Relaxed structures from a DFT study of SO2 adsorbed on TiN(111), with a full layer of NH in the places of the next N

They can include metastable forms and reference structures, such as a clean host or a free molecule. Learned potentials proposed many of the starting structures, and made any amorphous part.

A slab (H12N48O14STi48), relaxed in r2SCAN+rVV10 with the first 48 atoms held:
123
Lattice="10.3475 0 0 -5.1737 8.9612 0 0 0 27" pbc="T T F"
O 1.725 0 5
O 6.898 0 5
O -0.862 1.494 5
O 4.311 1.494 5
O 1.725 2.987 5
O 6.898 2.987 5
O -0.862 4.481 5
O 4.311 4.481 5
O -3.449 5.974 5
O 1.725 5.974 5
O -0.862 7.468 5
O 4.311 7.468 5
Ti 3.449 0 5.95
Ti 8.623 0 5.95
Ti 0.862 1.494 5.95
Ti 6.036 1.494 5.95
Ti -1.725 2.987 5.95
Ti 3.449 2.987 5.95
Ti 0.862 4.481 5.95
Ti 6.036 4.481 5.95
Ti -1.725 5.974 5.95
Ti 3.449 5.974 5.95
Ti -4.311 7.468 5.95
Ti 0.862 7.468 5.95
N 0 0 7.17
N 5.174 0 7.17
N 2.587 1.494 7.17
N 7.761 1.494 7.17
N 0 2.987 7.17
N 5.174 2.987 7.17
N -2.587 4.481 7.17
N 2.587 4.481 7.17
N 0 5.974 7.17
N 5.174 5.974 7.17
N -2.587 7.468 7.17
N 2.587 7.468 7.17
Ti 1.725 0 8.389
Ti 6.898 0 8.389
Ti -0.862 1.494 8.389
Ti 4.311 1.494 8.389
Ti 1.725 2.987 8.389
Ti 6.898 2.987 8.389
Ti -0.862 4.481 8.389
Ti 4.311 4.481 8.389
Ti -3.449 5.974 8.389
Ti 1.725 5.974 8.389
Ti -0.862 7.468 8.389
Ti 4.311 7.468 8.389
N 3.45 -0.001 9.611
N 8.624 0.002 9.611
N 0.863 1.493 9.611
N 6.036 1.495 9.61
N -1.724 2.988 9.609
N 3.449 2.987 9.611
N 0.863 4.481 9.61
N 6.035 4.481 9.61
N -1.724 5.974 9.609
N 3.449 5.975 9.611
N -4.311 7.467 9.61
N 0.863 7.469 9.611
Ti 5.177 0.006 10.833
Ti 2.589 1.49 10.833
Ti 7.761 1.496 10.831
Ti 0 2.987 10.829
Ti 5.173 2.988 10.834
Ti -2.588 4.482 10.826
Ti 2.587 4.482 10.833
Ti 0 5.977 10.83
Ti 5.173 5.976 10.834
Ti -2.586 7.468 10.831
Ti 2.589 7.474 10.833
Ti -5.17 8.958 10.833
N -0.862 1.493 12.046
N 1.725 2.988 12.048
N 6.899 2.985 12.047
N -0.86 4.481 12.043
N -3.449 5.978 12.047
N 1.725 5.974 12.048
N -0.862 7.469 12.047
N 1.725 0.001 12.053
N 6.898 0.001 12.054
N 4.313 1.493 12.054
N 4.311 4.481 12.05
N 4.313 7.47 12.054
Ti 3.449 0.002 13.291
Ti 8.623 0.007 13.292
Ti 0.861 1.508 13.292
Ti 6.041 1.494 13.297
Ti -1.725 2.998 13.284
Ti 3.456 2.992 13.291
Ti 0.861 4.485 13.297
Ti 6.04 4.485 13.276
Ti -1.725 5.973 13.285
Ti 3.456 5.978 13.29
Ti -4.308 7.476 13.296
Ti 0.862 7.462 13.292
N 0.005 2.99 14.34
N -2.585 4.482 14.343
N 0.005 5.973 14.341
N -0.001 0.007 14.354
N 2.588 1.496 14.351
N 7.763 1.498 14.356
N 5.178 2.99 14.353
N 2.591 4.482 14.351
N 5.178 5.974 14.353
N -2.585 7.466 14.356
N 2.588 7.467 14.351
N -0.001 8.957 14.354
H -0.007 0.029 15.369
H 2.562 1.492 15.366
H 7.814 1.54 15.37
H -0.083 2.994 15.358
H 5.184 2.989 15.368
H 2.537 4.474 15.365
H 7.707 4.474 15.367
H -0.074 5.941 15.359
H 5.182 5.958 15.368
H -2.541 7.414 15.369
H 2.563 7.456 15.366
H -0.005 8.921 15.369
O -0.91 3.164 17.176
O -0.829 5.661 17.198
S -1.603 4.434 17.454

A slab (H12N48O14STi48), relaxed in r2SCAN+rVV10 with the first 48 atoms held:
123
Lattice="10.3475 0 0 -5.1737 8.9612 0 0 0 27" pbc="T T F"
O 1.725 0 5
O 6.898 0 5
O -0.862 1.494 5
O 4.311 1.494 5
O 1.725 2.987 5
O 6.898 2.987 5
O -0.862 4.481 5
O 4.311 4.481 5
O -3.449 5.974 5
O 1.725 5.974 5
O -0.862 7.468 5
O 4.311 7.468 5
Ti 3.449 0 5.95
Ti 8.623 0 5.95
Ti 0.862 1.494 5.95
Ti 6.036 1.494 5.95
Ti -1.725 2.987 5.95
Ti 3.449 2.987 5.95
Ti 0.862 4.481 5.95
Ti 6.036 4.481 5.95
Ti -1.725 5.974 5.95
Ti 3.449 5.974 5.95
Ti -4.311 7.468 5.95
Ti 0.862 7.468 5.95
N 0 0 7.17
N 5.174 0 7.17
N 2.587 1.494 7.17
N 7.761 1.494 7.17
N 0 2.987 7.17
N 5.174 2.987 7.17
N -2.587 4.481 7.17
N 2.587 4.481 7.17
N 0 5.974 7.17
N 5.174 5.974 7.17
N -2.587 7.468 7.17
N 2.587 7.468 7.17
Ti 1.725 0 8.389
Ti 6.898 0 8.389
Ti -0.862 1.494 8.389
Ti 4.311 1.494 8.389
Ti 1.725 2.987 8.389
Ti 6.898 2.987 8.389
Ti -0.862 4.481 8.389
Ti 4.311 4.481 8.389
Ti -3.449 5.974 8.389
Ti 1.725 5.974 8.389
Ti -0.862 7.468 8.389
Ti 4.311 7.468 8.389
N 3.449 0 9.609
N 8.622 0.001 9.611
N 0.863 1.494 9.61
N 6.035 1.494 9.611
N -1.724 2.987 9.611
N 3.45 2.988 9.611
N 0.863 4.481 9.611
N 6.037 4.481 9.61
N -1.724 5.973 9.61
N 3.45 5.976 9.611
N -4.311 7.468 9.609
N 0.862 7.468 9.61
Ti -0.001 0.001 10.83
Ti 5.173 0.001 10.831
Ti 2.589 1.496 10.829
Ti 7.757 1.494 10.833
Ti 0.001 2.988 10.833
Ti 5.177 2.993 10.832
Ti -2.586 4.48 10.834
Ti 2.59 4.485 10.833
Ti 0.002 5.974 10.835
Ti 5.175 5.976 10.831
Ti -2.585 7.467 10.826
Ti 2.582 7.469 10.833
N 1.724 0.003 12.043
N -0.862 1.495 12.048
N 4.313 1.495 12.047
N 1.724 2.987 12.048
N 6.896 5.973 12.047
N -0.859 7.47 12.047
N 4.311 7.468 12.047
N 6.899 0.001 12.053
N 6.897 2.988 12.054
N -0.862 4.481 12.051
N 4.312 4.481 12.054
N 1.725 5.976 12.054
Ti 8.636 0.007 13.292
Ti 0.867 1.495 13.297
Ti 6.038 1.495 13.292
Ti -1.723 2.995 13.29
Ti 3.445 2.984 13.291
Ti 0.862 4.489 13.29
Ti 6.034 4.484 13.296
Ti -1.723 5.98 13.277
Ti 3.454 5.978 13.292
Ti -4.303 7.473 13.284
Ti 0.867 7.475 13.296
Ti -1.726 8.96 13.285
N 0 0.006 14.339
N 2.583 1.497 14.34
N -2.587 7.47 14.343
N 5.171 0.001 14.356
N 7.762 1.496 14.351
N -0.001 2.991 14.352
N 5.17 2.985 14.354
N -2.587 4.485 14.353
N 2.586 4.481 14.351
N -0.002 5.977 14.354
N 5.176 5.979 14.355
N 2.592 7.471 14.354
H 5.101 0.015 15.369
H 2.606 1.415 15.359
H 7.771 1.471 15.366
H 0.02 2.941 15.365
H 5.14 2.961 15.369
H -2.59 4.487 15.368
H 2.589 4.453 15.366
H -0.018 5.973 15.368
H 5.185 6.035 15.37
H -2.57 7.423 15.367
H 2.613 7.478 15.369
H -5.126 8.903 15.358
O 2.812 0.607 17.196
O -4.545 8.353 17.197
S -3.096 8.319 17.462

A slab (H12N48O14STi48), relaxed in r2SCAN+rVV10 with the first 48 atoms held:
123
Lattice="10.3475 0 0 -5.1737 8.9612 0 0 0 27" pbc="T T F"
O 1.725 0 5
O 6.898 0 5
O -0.862 1.494 5
O 4.311 1.494 5
O 1.725 2.987 5
O 6.898 2.987 5
O -0.862 4.481 5
O 4.311 4.481 5
O -3.449 5.974 5
O 1.725 5.974 5
O -0.862 7.468 5
O 4.311 7.468 5
Ti 3.449 0 5.95
Ti 8.623 0 5.95
Ti 0.862 1.494 5.95
Ti 6.036 1.494 5.95
Ti -1.725 2.987 5.95
Ti 3.449 2.987 5.95
Ti 0.862 4.481 5.95
Ti 6.036 4.481 5.95
Ti -1.725 5.974 5.95
Ti 3.449 5.974 5.95
Ti -4.311 7.468 5.95
Ti 0.862 7.468 5.95
N 0 0 7.17
N 5.174 0 7.17
N 2.587 1.494 7.17
N 7.761 1.494 7.17
N 0 2.987 7.17
N 5.174 2.987 7.17
N -2.587 4.481 7.17
N 2.587 4.481 7.17
N 0 5.974 7.17
N 5.174 5.974 7.17
N -2.587 7.468 7.17
N 2.587 7.468 7.17
Ti 1.725 0 8.389
Ti 6.898 0 8.389
Ti -0.862 1.494 8.389
Ti 4.311 1.494 8.389
Ti 1.725 2.987 8.389
Ti 6.898 2.987 8.389
Ti -0.862 4.481 8.389
Ti 4.311 4.481 8.389
Ti -3.449 5.974 8.389
Ti 1.725 5.974 8.389
Ti -0.862 7.468 8.389
Ti 4.311 7.468 8.389
N 3.45 0.001 9.61
N 8.622 0 9.61
N 0.863 1.494 9.609
N 6.035 1.494 9.611
N -1.724 2.987 9.61
N 3.45 2.988 9.611
N 0.863 4.48 9.611
N 6.037 4.482 9.611
N -1.724 5.974 9.611
N 3.449 5.975 9.61
N -4.311 7.468 9.609
N 0.862 7.468 9.611
Ti -0.001 0.002 10.826
Ti 5.174 0.002 10.833
Ti 2.587 1.496 10.83
Ti 7.76 1.495 10.834
Ti 0.001 2.987 10.831
Ti 5.176 2.993 10.833
Ti -2.583 4.477 10.833
Ti 2.59 4.486 10.833
Ti 0.002 5.971 10.832
Ti 5.174 5.976 10.831
Ti -2.586 7.467 10.829
Ti 2.586 7.469 10.834
N 1.727 0 12.043
N -0.862 1.497 12.047
N 4.312 1.494 12.049
N 1.725 2.988 12.047
N -3.449 5.973 12.046
N -0.862 7.469 12.048
N 4.312 7.465 12.047
N 6.898 0.001 12.05
N 6.899 2.989 12.054
N -0.862 4.482 12.053
N 4.312 4.481 12.054
N 1.726 5.974 12.054
Ti 3.448 0.004 13.297
Ti 8.627 0.005 13.276
Ti 0.862 1.492 13.286
Ti 6.043 1.497 13.291
Ti -1.721 2.996 13.296
Ti 3.448 2.981 13.293
Ti 0.863 4.483 13.291
Ti 6.036 4.488 13.291
Ti -1.725 5.989 13.291
Ti 3.454 5.974 13.297
Ti -4.312 7.479 13.284
Ti 0.87 7.473 13.291
N 0.002 0.001 14.343
N 2.592 1.492 14.341
N -2.582 7.47 14.339
N 5.178 0.001 14.351
N 7.764 1.493 14.353
N 0.002 2.985 14.356
N 5.175 2.987 14.351
N -2.588 4.487 14.354
N 2.586 4.477 14.354
N 0.001 5.976 14.351
N 5.177 5.978 14.356
N 2.591 7.47 14.353
H 2.514 1.453 15.36
H 7.769 1.477 15.368
H 0.044 2.935 15.369
H 5.151 2.976 15.366
H 2.582 4.442 15.369
H -2.595 4.511 15.369
H -0.025 5.973 15.366
H 5.23 6.021 15.37
H -2.669 7.467 15.358
H 2.597 7.47 15.368
H -0.051 8.955 15.365
H 5.12 8.954 15.367
O 1.78 1.134 17.203
O -3.513 7.6 17.172
S -4.187 8.88 17.455

A slab (H12N48O14STi48), relaxed in rev-vdW-DF2 with the first 48 atoms held:
123
Lattice="10.362 0 0 -5.181 8.9737 0 0 0 27.0378" pbc="T T F"
O 1.727 0 5.007
O 6.908 0 5.007
O -0.863 1.496 5.007
O 4.317 1.496 5.007
O 1.727 2.991 5.007
O 6.908 2.991 5.007
O -0.863 4.487 5.007
O 4.317 4.487 5.007
O -3.454 5.982 5.007
O 1.727 5.982 5.007
O -0.863 7.479 5.007
O 4.317 7.479 5.007
Ti 3.454 0 5.958
Ti 8.635 0 5.958
Ti 0.863 1.496 5.958
Ti 6.045 1.496 5.958
Ti -1.727 2.991 5.958
Ti 3.454 2.991 5.958
Ti 0.863 4.487 5.958
Ti 6.045 4.487 5.958
Ti -1.727 5.982 5.958
Ti 3.454 5.982 5.958
Ti -4.317 7.479 5.958
Ti 0.863 7.479 5.958
N 0 0 7.18
N 5.181 0 7.18
N 2.591 1.496 7.18
N 7.772 1.496 7.18
N 0 2.991 7.18
N 5.181 2.991 7.18
N -2.591 4.487 7.18
N 2.591 4.487 7.18
N 0 5.982 7.18
N 5.181 5.982 7.18
N -2.591 7.479 7.18
N 2.591 7.479 7.18
Ti 1.727 0 8.401
Ti 6.908 0 8.401
Ti -0.863 1.496 8.401
Ti 4.317 1.496 8.401
Ti 1.727 2.991 8.401
Ti 6.908 2.991 8.401
Ti -0.863 4.487 8.401
Ti 4.317 4.487 8.401
Ti -3.454 5.982 8.401
Ti 1.727 5.982 8.401
Ti -0.863 7.479 8.401
Ti 4.317 7.479 8.401
N 3.454 0.001 9.623
N 8.634 0.001 9.623
N 0.864 1.496 9.622
N 6.044 1.497 9.624
N -1.727 2.991 9.623
N 3.455 2.993 9.624
N 0.865 4.487 9.624
N 6.045 4.488 9.624
N -1.726 5.982 9.624
N 3.454 5.984 9.623
N -4.317 7.479 9.622
N 0.863 7.478 9.624
Ti -0.001 0.002 10.843
Ti 5.182 0.002 10.848
Ti 2.591 1.499 10.845
Ti 7.771 1.498 10.85
Ti 0.001 2.992 10.847
Ti 5.183 2.997 10.848
Ti -2.587 4.485 10.849
Ti 2.594 4.492 10.849
Ti 0.002 5.98 10.848
Ti 5.182 5.985 10.847
Ti -2.59 7.479 10.845
Ti 2.59 7.479 10.85
N 1.729 0.001 12.06
N 6.907 0.001 12.067
N -0.863 1.499 12.064
N 4.318 1.496 12.064
N 1.727 2.993 12.063
N 6.909 2.993 12.07
N -0.863 4.488 12.069
N 4.318 4.487 12.07
N -3.454 5.982 12.063
N 1.728 5.982 12.07
N -0.863 7.479 12.064
N 4.317 7.476 12.064
Ti 3.451 0.004 13.31
Ti 8.638 0.004 13.293
Ti 0.863 1.494 13.299
Ti 6.05 1.498 13.305
Ti -1.724 2.998 13.31
Ti 3.453 2.985 13.306
Ti 0.863 4.489 13.306
Ti 6.045 4.492 13.306
Ti -1.728 5.995 13.306
Ti 3.458 5.982 13.311
Ti -4.317 7.487 13.298
Ti 0.869 7.483 13.305
N 0.002 0.001 14.37
N 5.184 0.001 14.378
N 2.595 1.495 14.367
N 7.775 1.495 14.38
N 0.002 2.99 14.381
N 5.182 2.99 14.378
N -2.591 4.493 14.38
N 2.59 4.484 14.38
N 0.001 5.985 14.378
N 5.184 5.986 14.381
N -2.586 7.48 14.366
N 2.594 7.481 14.379
H 2.527 1.47 15.396
H 7.777 1.482 15.404
H 0.044 2.947 15.404
H 5.158 2.98 15.402
H 2.586 4.449 15.404
H -2.595 4.515 15.404
H -0.024 5.983 15.402
H 5.229 6.018 15.405
H -2.657 7.484 15.395
H 2.596 7.48 15.404
H -0.05 8.969 15.401
H 5.139 8.967 15.401
O 1.826 1.22 17.269
O -3.393 7.671 17.26
S -4.106 8.942 17.556

A slab (H12N48O14STi48), relaxed in vdW-DF2 with the first 48 atoms held:
123
Lattice="10.6041 0 0 -5.3021 9.1834 0 0 0 27.6696" pbc="T T F"
O 1.768 0 5.124
O 7.069 0 5.124
O -0.883 1.531 5.124
O 4.418 1.531 5.124
O 1.768 3.061 5.124
O 7.069 3.061 5.124
O -0.883 4.592 5.124
O 4.418 4.592 5.124
O -3.535 6.122 5.124
O 1.768 6.122 5.124
O -0.883 7.653 5.124
O 4.418 7.653 5.124
Ti 3.534 0 6.098
Ti 8.837 0 6.098
Ti 0.883 1.531 6.098
Ti 6.186 1.531 6.098
Ti -1.768 3.061 6.098
Ti 3.534 3.061 6.098
Ti 0.883 4.592 6.098
Ti 6.186 4.592 6.098
Ti -1.768 6.122 6.098
Ti 3.534 6.122 6.098
Ti -4.418 7.653 6.098
Ti 0.883 7.653 6.098
N 0 0 7.348
N 5.302 0 7.348
N 2.651 1.531 7.348
N 7.953 1.531 7.348
N 0 3.061 7.348
N 5.302 3.061 7.348
N -2.651 4.592 7.348
N 2.651 4.592 7.348
N 0 6.122 7.348
N 5.302 6.122 7.348
N -2.651 7.653 7.348
N 2.651 7.653 7.348
Ti 1.768 0 8.597
Ti 7.069 0 8.597
Ti -0.883 1.531 8.597
Ti 4.418 1.531 8.597
Ti 1.768 3.061 8.597
Ti 7.069 3.061 8.597
Ti -0.883 4.592 8.597
Ti 4.418 4.592 8.597
Ti -3.535 6.122 8.597
Ti 1.768 6.122 8.597
Ti -0.883 7.653 8.597
Ti 4.418 7.653 8.597
N 3.535 0.001 9.847
N 8.836 0.001 9.847
N 0.884 1.531 9.846
N 6.186 1.532 9.848
N -1.767 3.061 9.848
N 3.535 3.062 9.848
N 0.885 4.591 9.848
N 6.187 4.593 9.848
N -1.767 6.122 9.848
N 3.535 6.123 9.847
N -4.418 7.654 9.846
N 0.883 7.653 9.848
Ti -0.001 0.002 11.095
Ti 5.303 0.002 11.101
Ti 2.652 1.534 11.098
Ti 7.953 1.532 11.103
Ti 0.001 3.061 11.099
Ti 5.304 3.067 11.1
Ti -2.648 4.59 11.102
Ti 2.654 4.597 11.102
Ti 0.002 6.12 11.1
Ti 5.303 6.125 11.099
Ti -2.65 7.653 11.098
Ti 2.65 7.654 11.103
N 1.769 0.001 12.338
N 7.069 0.001 12.346
N -0.883 1.533 12.343
N 4.419 1.531 12.342
N 1.768 3.063 12.342
N 7.07 3.062 12.348
N -0.883 4.592 12.347
N 4.419 4.593 12.347
N -3.535 6.122 12.342
N 1.768 6.122 12.348
N -0.883 7.653 12.342
N 4.419 7.651 12.343
Ti 3.532 0.004 13.626
Ti 8.84 0.004 13.609
Ti 0.885 1.531 13.615
Ti 6.191 1.534 13.621
Ti -1.764 3.069 13.626
Ti 3.534 3.056 13.621
Ti 0.884 4.595 13.621
Ti 6.186 4.596 13.621
Ti -1.768 6.135 13.622
Ti 3.538 6.122 13.626
Ti -4.417 7.66 13.615
Ti 0.888 7.657 13.621
N 0.001 0.001 14.684
N 5.302 0.001 14.691
N 2.654 1.53 14.678
N 7.956 1.53 14.693
N 0.003 3.059 14.694
N 5.302 3.061 14.691
N -2.651 4.597 14.693
N 2.651 4.588 14.693
N 0 6.124 14.691
N 5.305 6.126 14.694
N -2.648 7.655 14.678
N 2.654 7.654 14.693
H 2.608 1.512 15.702
H 7.958 1.521 15.712
H 0.037 3.028 15.713
H 5.283 3.053 15.711
H -2.655 4.617 15.713
H 2.647 4.559 15.713
H -0.019 6.124 15.711
H 5.341 6.149 15.713
H -2.695 7.663 15.701
H 2.656 7.655 15.712
H -0.04 9.18 15.71
H 5.28 9.18 15.707
O 1.949 1.256 17.674
O -3.37 7.893 17.671
S -4.057 9.17 18.059
